Relaxed point defects in BeB2O4 (I-42d)

Each is one defect in a periodic cell, named by the atoms that it adds and removes. Nearby atoms may have rearranged, and its site needn't be the most stable one. Unless it was free, the lattice is the bulk crystal's, which may come from another functional.

One interstitial Na atom (B32Be16NaO64, charge +1), loosely relaxed in r2SCAN:
113
Lattice="5.6628 5.6628 -5.7234 5.6628 5.6628 5.7234 5.6628 -5.6628 -5.7234" pbc="T T T"
O 11.091 1.341 -9.526
Be 11.321 0.019 -8.61
O 12.65 2.608 -8.104
O 10.003 3.102 -8.084
B 9.137 -1.399 -7.886
B 7.865 1.437 -7.873
O 10.023 -0.218 -7.677
Be 11.327 2.88 -7.167
O 8.28 -1.497 -6.656
O 13.923 4.155 -6.673
O 8.726 1.521 -6.649
O 8.146 4.06 -6.581
B 7.108 -0.634 -6.475
B 9.928 0.651 -6.474
O 11.09 1.559 -6.251
O 11.571 4.168 -6.212
Be 8.499 2.811 -5.682
Be 14.151 2.84 -5.745
O 9.852 -0.216 -5.256
O 7.183 0.256 -5.165
O 15.458 5.448 -5.223
O 7.164 5.881 -5.207
O 12.856 5.914 -5.242
B 6.284 1.523 -5.079
O 9.805 5.444 -5.086
B 6.295 -4.254 -5.023
B 11.934 1.445 -5.037
B 5.01 4.259 -5.009
B 10.705 4.266 -4.982
O 7.218 -3.098 -4.821
O 7.185 2.633 -4.804
O 12.857 2.597 -4.804
O 9.821 3.072 -4.792
Be 8.629 0.027 -4.331
Be 8.476 5.66 -4.254
Be 14.153 5.683 -4.3
O 5.992 -1.384 -3.896
O 5.508 1.356 -3.854
O 11.102 1.325 -3.803
O 11.587 4.349 -3.784
O 5.878 4.356 -3.793
O 11.109 7 -3.783
B 4.242 -3.444 -3.572
B 7.129 -2.28 -3.62
B 4.248 2.238 -3.584
B 9.93 2.225 -3.587
B 7.067 3.48 -3.57
B 12.762 3.462 -3.587
O 8.269 -1.279 -3.394
Na 4.446 -0.294 -3.41
Be 6.541 0.025 -3.44
O 8.742 1.333 -3.376
O 8.249 4.346 -3.359
O 13.937 4.365 -3.367
O 8.726 6.989 -3.362
O 14.39 6.998 -3.364
Be 11.335 5.671 -2.882
O 6.977 2.609 -2.361
O 12.664 2.59 -2.374
O 4.351 3.06 -2.37
O 10.025 3.071 -2.372
O 12.629 8.265 -2.372
O 10.005 8.749 -2.375
B 9.123 4.251 -2.164
B 7.866 7.083 -2.159
B 9.133 -1.396 -2.147
B 2.209 1.409 -2.111
B 7.903 1.465 -2.128
B 3.372 -1.44 -1.965
O 7.031 0.263 -1.974
O 10.017 5.438 -1.977
O 6.965 5.902 -1.96
O 10.011 -0.211 -1.94
O 12.648 5.906 -1.923
O 4.162 -0.324 -1.612
Be 11.347 2.804 -1.48
Be 11.315 8.524 -1.463
Be 5.654 2.792 -1.43
O 8.252 4.153 -0.953
O 3.048 1.554 -0.899
O 8.743 1.551 -0.929
O 8.724 7.189 -0.948
B 7.055 5.026 -0.766
B 9.908 6.306 -0.784
B 1.368 -0.642 -0.68
B 7.073 -0.614 -0.726
B 9.913 0.643 -0.716
B 4.196 0.618 -0.601
O 11.592 4.13 -0.567
O 5.418 1.503 -0.482
O 11.099 1.527 -0.509
O 5.892 4.126 -0.529
O 11.099 7.21 -0.547
O 11.505 9.816 -0.5
Be 2.851 2.846 -0.013
Be 8.478 2.851 -0.009
O 9.801 5.412 0.38
O 7.13 5.905 0.451
B 10.719 4.183 0.573
B 6.29 1.426 0.71
B 5.053 4.242 0.694
O 7.184 2.613 0.92
O 4.148 3.077 0.924
O 9.81 3.084 0.905
O 9.793 8.727 0.925
Be 8.336 5.674 1.351
O 5.891 4.362 1.918
B 4.252 2.211 2.14
B 7.069 3.463 2.139
O 8.221 4.367 2.377
O 8.743 6.956 2.353
Be 5.672 5.671 2.859
O 6.977 5.89 3.815

One interstitial Na atom (B32Be16NaO64, charge -1), loosely relaxed in r2SCAN:
113
Lattice="5.6628 5.6628 -5.7234 5.6628 5.6628 5.7234 5.6628 -5.6628 -5.7234" pbc="T T T"
O 11.074 1.343 -9.504
Be 11.266 0.04 -8.592
O 12.62 2.608 -8.083
O 9.978 3.049 -8.077
B 9.074 -1.396 -7.903
B 7.829 1.407 -7.856
O 9.972 -0.226 -7.674
Be 11.285 2.806 -7.152
O 8.23 -1.518 -6.668
O 8.694 1.511 -6.641
O 8.211 4.096 -6.622
O 13.945 4.094 -6.636
B 7.05 -0.632 -6.449
B 9.88 0.608 -6.446
B 12.631 4.869 -6.448
O 11.079 1.487 -6.261
O 11.515 3.979 -6.097
Be 8.453 2.793 -5.63
O 9.755 -0.281 -5.267
O 15.401 5.489 -5.269
O 12.817 5.891 -5.277
O 7.131 0.218 -5.231
O 9.817 5.415 -5.22
O 7.216 5.894 -5.223
B 5.025 -1.457 -5.051
B 12.029 1.383 -5.079
B 6.328 -4.261 -4.967
B 6.259 1.419 -4.988
B 10.682 4.196 -4.965
O 7.206 -3.074 -4.783
O 7.087 2.629 -4.772
O 12.897 2.585 -4.804
O 9.83 3.055 -4.782
Be 8.494 -0.004 -4.349
Be 8.514 5.675 -4.295
Be 14.097 5.697 -4.33
O 11.232 1.134 -3.968
O 5.859 -1.375 -3.863
O 5.78 4.517 -3.906
B 10.084 1.983 -3.809
O 11.06 6.946 -3.799
O 5.428 1.285 -3.745
O 8.906 1.31 -3.704
O 11.551 4.312 -3.747
B 4.219 -3.456 -3.573
B 7.07 -2.19 -3.572
B 4.243 2.198 -3.578
B 12.771 3.45 -3.605
B 6.928 3.633 -3.576
O 8.257 -1.3 -3.369
O 8.182 4.444 -3.394
O 13.904 4.392 -3.401
O 8.708 6.976 -3.351
O 14.351 6.983 -3.364
Be 5.525 -0.165 -2.862
Be 11.26 5.617 -2.846
O 10.489 2.471 -2.47
Na 7.436 1.334 -2.389
O 12.793 2.572 -2.39
O 4.246 3.078 -2.378
O 6.681 3.099 -2.366
O 9.994 8.732 -2.359
O 12.592 8.242 -2.347
B 2.268 1.372 -2.175
B 3.392 -1.46 -2.112
B 9.091 -1.399 -2.135
B 8.841 4.249 -2.057
B 7.832 7.076 -2.146
O 4.239 -0.289 -1.918
O 6.645 -0.29 -1.904
O 9.988 -0.174 -1.94
B 9.325 2.71 -1.896
O 9.942 5.369 -1.917
O 6.909 5.916 -1.932
O 12.594 5.888 -1.932
Be 11.587 2.714 -1.405
Be 5.546 2.944 -1.428
Be 11.287 8.487 -1.416
O 3.076 1.5 -0.93
O 8.917 1.771 -0.923
O 8.709 7.163 -0.94
O 8.104 4.265 -0.784
B 1.404 -0.637 -0.704
B 4.243 0.597 -0.718
B 9.967 0.663 -0.707
B 6.967 5.076 -0.682
B 9.882 6.256 -0.733
O 11.55 4.088 -0.55
O 5.421 1.519 -0.549
O 11.053 7.169 -0.494
O 11.508 9.838 -0.532
O 11.185 1.492 -0.445
O 5.802 4.184 -0.438
Be 2.835 2.824 -0.007
Be 8.523 8.472 -0.014
Be 8.397 2.946 0.11
O 9.82 5.405 0.498
O 7.211 5.91 0.475
B 6.256 1.384 0.68
B 4.978 4.247 0.736
B 10.633 9.966 0.672
O 7.119 2.58 0.946
O 4.121 3.042 0.939
O 9.765 3.071 0.944
O 9.806 8.727 0.923
Be 8.499 5.616 1.41
O 5.86 4.326 1.953
B 4.224 2.191 2.158
B 7.02 3.435 2.165
O 8.759 6.914 2.332
O 8.213 4.312 2.366
Be 5.684 5.637 2.852
O 6.992 5.88 3.788

One interstitial Na atom (B32Be16NaO64, charge -3), loosely relaxed in r2SCAN:
113
Lattice="5.6628 5.6628 -5.7234 5.6628 5.6628 5.7234 5.6628 -5.6628 -5.7234" pbc="T T T"
O 11.108 1.256 -9.567
B 9.969 2.137 -9.241
O 12.734 2.556 -8.069
O 10.155 2.811 -8.08
B 9.131 -1.444 -7.898
B 7.863 1.43 -7.88
O 10.013 -0.222 -7.681
Be 11.369 2.813 -7.206
O 8.308 -1.547 -6.68
O 8.707 1.545 -6.671
O 13.938 4.131 -6.633
O 8.073 4.236 -6.601
B 9.892 0.659 -6.476
B 7.118 -0.659 -6.446
O 11.591 4.186 -6.271
B 6.839 4.968 -6.273
O 11.078 1.518 -6.233
Be 8.505 2.914 -5.796
Be 14.106 2.807 -5.735
O 9.761 -0.22 -5.263
O 7.223 0.221 -5.25
O 9.887 5.453 -5.223
O 15.418 5.456 -5.206
O 7.11 5.92 -5.223
O 12.88 5.913 -5.186
B 6.347 1.406 -5.061
B 6.291 -4.216 -5.012
B 11.906 1.432 -5.022
B 4.926 4.229 -4.957
B 10.732 4.267 -5.033
O 7.189 2.579 -4.873
O 9.84 3.09 -4.86
O 7.199 -3.065 -4.78
O 12.823 2.581 -4.825
Be 8.503 0.022 -4.285
Be 8.48 5.596 -4.33
Be 14.149 5.665 -4.251
O 5.528 1.32 -3.862
O 11.056 1.306 -3.821
O 5.806 4.33 -3.797
O 11.569 4.392 -3.84
B 7.106 3.495 -3.666
O 11.106 6.982 -3.748
B 4.323 2.2 -3.637
B 9.905 2.269 -3.607
O 8.163 4.324 -3.603
B 7.144 -2.161 -3.518
O 6.157 -1.246 -3.529
B 12.721 3.436 -3.537
O 8.736 1.361 -3.376
O 13.956 4.352 -3.376
O 8.753 6.93 -3.376
O 14.356 6.961 -3.362
O 8.398 -1.298 -3.348
Na 4.249 -1.135 -3.311
Be 11.189 -0.005 -2.889
Be 5.666 5.65 -2.9
Be 11.32 5.632 -2.853
Be 5.957 0.119 -2.839
O 6.984 2.615 -2.393
O 12.599 2.674 -2.44
O 4.382 3.029 -2.381
O 10.07 3.044 -2.402
O 12.594 8.291 -2.351
O 10.011 8.704 -2.336
B 7.885 7.04 -2.175
B 9.141 -1.404 -2.123
B 2.316 -0.585 -2.128
B 3.276 0.697 -2.135
B 7.925 1.506 -2.131
O 6.962 5.879 -1.971
O 9.948 -0.197 -1.894
O 4.679 0.243 -1.874
O 7.133 0.31 -1.86
O 10.039 5.448 -1.901
O 12.653 5.894 -1.94
Be 11.437 2.775 -1.533
Be 5.708 2.854 -1.453
B 9.525 4.086 -1.487
Be 11.296 8.474 -1.411
O 3.224 1.473 -0.858
O 8.753 1.608 -0.904
O 8.116 4.126 -0.896
O 8.728 7.172 -0.942
B 7.015 5.028 -0.767
B 7.125 -0.608 -0.691
B 9.901 0.679 -0.683
B 9.922 6.328 -0.737
B 4.47 0.759 -0.553
O 11.09 1.54 -0.509
O 11.688 4.102 -0.525
O 5.826 4.15 -0.521
O 11.102 7.18 -0.517
O 5.575 1.65 -0.362
O 11.396 9.723 -0.396
Be 2.788 2.774 -0.06
B 10.307 4.065 -0.034
Be 8.46 2.849 0.058
O 9.772 5.439 0.431
O 7.103 5.917 0.443
B 4.937 4.239 0.677
B 6.356 1.449 0.801
O 4.089 3.033 0.915
O 9.749 8.701 0.926
O 7.175 2.623 0.994
O 9.755 3.037 0.958
Be 8.394 5.745 1.253
O 5.733 4.343 1.889
B 4.228 2.19 2.147
B 6.936 3.474 2.128
O 7.969 4.446 2.27
O 8.887 6.937 2.253
O 6.662 5.575 3.867

One interstitial Na atom (B32Be16NaO64, charge -2, atomic moments summing to 0.6 μB), loosely relaxed in r2SCAN:
113
Lattice="5.6628 5.6628 -5.7234 5.6628 5.6628 5.7234 5.6628 -5.6628 -5.7234" pbc="T T T"
O 11.076 1.343 -9.496
Be 11.269 0.033 -8.601
O 12.613 2.617 -8.081
O 9.98 3.056 -8.063
B 9.069 -1.409 -7.909
B 7.831 1.411 -7.863
O 9.971 -0.236 -7.692
Be 11.282 2.816 -7.145
O 8.226 -1.52 -6.679
O 8.695 1.498 -6.654
O 8.212 4.097 -6.62
O 13.929 4.113 -6.64
B 7.038 -0.633 -6.456
B 9.883 0.597 -6.463
B 12.628 4.912 -6.449
O 11.079 1.483 -6.281
O 11.517 4.011 -6.113
Be 8.481 -2.839 -5.737
Be 8.466 2.759 -5.605
O 9.76 -0.325 -5.313
O 7.12 0.217 -5.252
O 9.808 5.421 -5.209
O 15.408 5.464 -5.246
O 7.221 5.889 -5.213
O 12.803 5.895 -5.249
B 5.029 -1.447 -5.051
B 12.026 1.369 -5.094
B 6.328 -4.261 -4.966
B 6.256 1.424 -4.991
B 10.681 4.205 -4.966
O 7.199 -3.069 -4.778
O 7.074 2.633 -4.791
O 12.879 2.588 -4.806
O 9.846 3.068 -4.805
Be 8.489 -0.042 -4.411
Be 8.507 5.651 -4.268
Be 14.098 5.695 -4.326
O 11.229 1.096 -4.011
O 8.892 1.283 -3.907
O 5.793 4.498 -3.891
O 5.866 -1.351 -3.845
O 5.411 1.283 -3.763
B 10.059 1.953 -3.835
O 11.058 6.957 -3.787
O 11.534 4.313 -3.732
B 4.226 -3.443 -3.565
B 7.064 -2.182 -3.571
B 4.238 2.193 -3.584
B 12.749 3.444 -3.595
B 6.949 3.601 -3.556
O 8.247 -1.294 -3.372
O 8.194 4.417 -3.369
O 13.893 4.386 -3.401
O 14.357 6.988 -3.366
O 8.7 6.98 -3.347
Be 5.549 -0.116 -2.854
Be 11.255 5.63 -2.835
O 10.454 2.335 -2.529
Na 7.688 1.352 -2.378
O 12.764 2.576 -2.387
O 6.672 3.009 -2.386
O 4.241 3.067 -2.38
O 9.987 8.739 -2.36
O 12.593 8.248 -2.346
B 2.24 1.381 -2.172
B 3.394 -1.45 -2.106
B 9.086 -1.381 -2.135
B 7.826 7.081 -2.143
B 8.891 4.222 -2.003
O 4.245 -0.277 -1.912
O 6.664 -0.182 -1.887
O 9.962 -0.167 -1.946
O 9.95 5.426 -1.911
O 6.906 5.917 -1.941
O 12.599 5.895 -1.942
B 9.478 2.797 -1.714
Be 11.47 2.729 -1.427
Be 5.556 2.908 -1.439
Be 11.285 8.498 -1.418
O 3.061 1.502 -0.93
O 8.701 7.181 -0.939
O 8.922 1.714 -0.814
O 8.08 4.256 -0.789
B 1.403 -0.637 -0.699
B 4.234 0.605 -0.705
B 9.947 0.678 -0.667
B 6.962 5.067 -0.697
B 9.886 6.275 -0.734
O 5.403 1.524 -0.524
O 11.569 4.104 -0.541
O 5.805 4.161 -0.457
O 11.052 7.188 -0.498
O 11.502 9.844 -0.532
O 11.194 1.478 -0.434
Be 8.505 8.488 -0.014
Be 8.439 2.936 0.104
O 9.813 5.408 0.491
O 7.218 5.905 0.455
B 6.255 1.398 0.691
B 4.982 4.23 0.716
B 10.64 9.957 0.687
O 4.108 3.039 0.939
O 9.796 8.726 0.921
O 7.128 2.587 0.95
O 9.78 3.089 0.979
Be 8.495 5.618 1.405
O 5.857 4.32 1.946
B 4.217 2.195 2.159
B 7.021 3.439 2.161
O 8.742 6.919 2.333
O 8.212 4.322 2.37
Be 5.665 5.649 2.847
O 6.981 5.879 3.79

One interstitial Na atom (B32Be16NaO64, atomic moments summing to 0.7 μB), loosely relaxed in r2SCAN:
113
Lattice="5.6628 5.6628 -5.7234 5.6628 5.6628 5.7234 5.6628 -5.6628 -5.7234" pbc="T T T"
O 11.075 1.339 -9.515
Be 11.266 0.044 -8.588
O 12.629 2.597 -8.089
O 9.983 3.044 -8.085
B 9.076 -1.388 -7.887
B 7.836 1.409 -7.864
O 9.977 -0.218 -7.65
Be 11.293 2.797 -7.157
O 8.244 -1.503 -6.645
O 8.698 1.52 -6.637
O 8.212 4.093 -6.624
O 13.961 4.078 -6.63
B 7.068 -0.623 -6.427
B 9.884 0.626 -6.429
B 12.647 4.851 -6.444
O 11.096 1.481 -6.244
O 11.526 3.963 -6.1
Be 8.444 2.813 -5.669
O 15.409 5.466 -5.262
O 12.817 5.88 -5.279
O 9.758 -0.214 -5.194
O 7.165 0.246 -5.188
O 9.825 5.421 -5.236
O 7.209 5.898 -5.235
B 5.022 -1.463 -5.051
B 12.044 1.382 -5.069
B 6.317 -4.257 -4.984
B 6.251 1.416 -4.979
B 10.698 4.216 -4.989
O 7.205 -3.075 -4.792
O 12.908 2.574 -4.795
O 9.831 3.055 -4.807
O 7.113 2.617 -4.744
Be 8.493 0.014 -4.272
Be 8.522 5.699 -4.33
Be 14.099 5.684 -4.331
O 5.857 -1.388 -3.867
O 11.234 1.205 -3.907
O 5.793 4.517 -3.905
B 10.165 2.118 -3.784
O 11.564 4.327 -3.771
O 11.069 6.949 -3.811
O 5.409 1.276 -3.743
B 4.219 -3.462 -3.585
B 7.071 -2.2 -3.578
B 4.229 2.2 -3.566
B 12.775 3.453 -3.596
B 6.916 3.637 -3.582
O 8.268 -1.295 -3.364
O 8.931 1.456 -3.417
O 8.228 4.434 -3.415
O 13.905 4.39 -3.385
O 8.722 6.973 -3.362
O 14.356 6.973 -3.367
Be 5.503 -0.222 -2.853
Be 11.291 5.626 -2.863
Na 7.177 1.33 -2.46
O 12.745 2.581 -2.374
O 10.375 2.741 -2.446
O 4.246 3.086 -2.37
O 6.683 3.15 -2.351
O 12.601 8.24 -2.358
O 10.007 8.722 -2.36
B 2.248 1.386 -2.158
B 9.092 2.295 -2.17
B 7.845 7.077 -2.155
B 3.392 -1.466 -2.119
B 9.102 -1.42 -2.128
B 8.844 4.362 -2.119
O 6.647 -0.354 -1.915
O 4.231 -0.291 -1.924
O 10.012 -0.203 -1.941
O 9.946 5.343 -1.931
O 6.932 5.902 -1.937
O 12.605 5.892 -1.914
Be 11.519 2.765 -1.393
Be 5.532 2.97 -1.414
Be 11.299 8.48 -1.421
O 3.078 1.508 -0.927
O 8.835 1.64 -0.946
O 8.172 4.21 -0.853
O 8.723 7.151 -0.944
B 1.403 -0.64 -0.708
B 4.246 0.605 -0.734
B 9.955 0.627 -0.703
B 6.993 5.053 -0.694
B 9.884 6.255 -0.711
O 5.436 1.52 -0.572
O 11.154 1.498 -0.471
O 11.562 4.119 -0.528
O 11.063 7.156 -0.489
O 11.518 9.821 -0.525
O 5.808 4.205 -0.428
Be 2.84 2.829 -0.004
Be 8.533 8.462 -0.007
Be 8.433 2.877 0.058
O 9.811 5.399 0.499
O 7.219 5.886 0.478
B 6.27 1.382 0.667
B 10.638 9.953 0.675
B 4.989 4.265 0.761
O 7.138 2.582 0.923
O 4.135 3.058 0.937
O 9.767 3.051 0.915
O 9.812 8.721 0.932
Be 8.502 5.618 1.43
O 5.872 4.336 1.956
B 4.239 2.196 2.152
B 7.038 3.431 2.151
O 8.742 6.927 2.348
O 8.224 4.306 2.362
Be 5.7 5.63 2.869
O 6.993 5.88 3.793
